Relaxed surfaces of Si7C (P-43m)

Miller indices refer to the conventional cell with roughly a = 5.2 Å. A slab's termination, or an adsorbate's site, needn't be the most stable one. Unless it was free, the lattice is the bulk crystal's, which may come from another functional.

A (311) slab (7 C and 49 Si atoms), relaxed in r2SCAN with the first 21 atoms held:
56
Lattice="7.3146 0 0 3.6573 12.1298 0 0 0 24.4796" pbc="T T F"
Si 3.657 4.411 11.031
C 7.315 4.411 11.031
Si 5.486 10.476 11.031
Si 9.143 10.476 11.031
Si 3.657 6.727 11.225
Si 7.315 6.395 11.382
Si 2.012 0.607 11.538
Si 5.302 0.607 11.538
C 3.657 1.103 12.59
Si 7.315 1.103 12.59
Si 5.486 7.168 12.59
Si 9.143 7.168 12.59
Si 7.315 3.419 12.784
Si 3.657 3.087 12.941
Si 5.302 9.428 13.098
Si 9.327 9.428 13.098
Si 1.829 3.859 14.15
Si 5.486 3.859 14.15
C 3.657 9.924 14.15
Si 7.315 9.924 14.15
Si 3.657 0.111 14.344
Si 8.65 9.686 7.007
Si 5.383 9.814 7.695
Si 3.331 10.866 7.666
Si 4.953 5.178 7.84
Si 7.181 1.048 7.94
C 7.121 10.646 8.156
Si 2.689 5.321 8.303
Si 9.408 7.622 8.363
Si 5.123 7.482 8.458
Si 3.533 0.388 8.639
Si 1.645 1.554 9.347
Si 5.464 1.576 9.381
Si 7.292 7.529 9.415
C 3.609 7.862 9.646
Si 3.692 9.761 9.805
Si 1.599 3.908 9.892
Si 5.648 3.965 9.87
Si 7.313 9.786 9.88
Si 3.642 11.87 14.526
Si 5.626 6.183 14.738
Si 8.944 6.175 14.739
C 7.292 6.769 15.689
Si 1.909 0.358 15.79
Si 5.433 0.125 15.862
Si 3.581 6.884 15.877
Si 3.716 9.255 15.936
Si 5.476 2.493 16.233
Si 7.617 8.69 16.213
Si 2.244 2.731 16.313
Si 5.836 10.129 16.444
C 3.924 3.409 16.796
Si 7.475 3.524 16.964
Si 4.484 5.11 17.028
Si 6.806 5.655 17.274
Si 9.289 10.114 17.285
